Relaxed crystal structures

Ca3Ti2O7 (Cmc21), relaxed in PBEsol:
{"group": "Cmc2_1", "cell": {"a": 19.261, "b": 5.384, "c": 5.442}, "sites": [["Ca", "4a", 0, 0.2455, 0], ["Ca", "8b", 0.1876, 0.2413, 0.0813], ["Ti", "8b", 0.0998, 0.2498, 0.5469], ["O", "4a", 0, 0.3242, 0.5547], ["O", "8b", 0.0837, 0.0395, 0.2461], ["O", "8b", 0.1128, 0.4594, 0.8272], ["O", "8b", 0.1979, 0.1831, 0.5165]]}

SrBi4Ti4O15 (Cmc21), relaxed in r2SCAN:
{"group": "Cmc2_1", "cell": {"a": 40.734, "b": 5.464, "c": 5.511}, "sites": [["Sr", "4a", 0, 0.2446, -0.0098], ["Bi", "8b", 0.1019, 0.2465, 0.0404], ["Bi", "8b", 0.2189, 0.2747, 0.0687], ["Ti", "8b", 0.0478, 0.2504, 0.4886], ["Ti", "8b", 0.1509, 0.2495, 0.4901], ["O", "4a", 0, 0.2964, 0.458], ["O", "8b", 0.0428, 0.0215, 0.728], ["O", "8b", 0.0531, 0.4721, 0.1809], ["O", "8b", 0.0955, 0.1912, 0.441], ["O", "8b", 0.1371, 0.4832, 0.7332], ["O", "8b", 0.1473, 0.0363, 0.1839], ["O", "8b", 0.1934, 0.3081, 0.4766], ["O", "8b", 0.2499, 0.013, 0.2857]]}
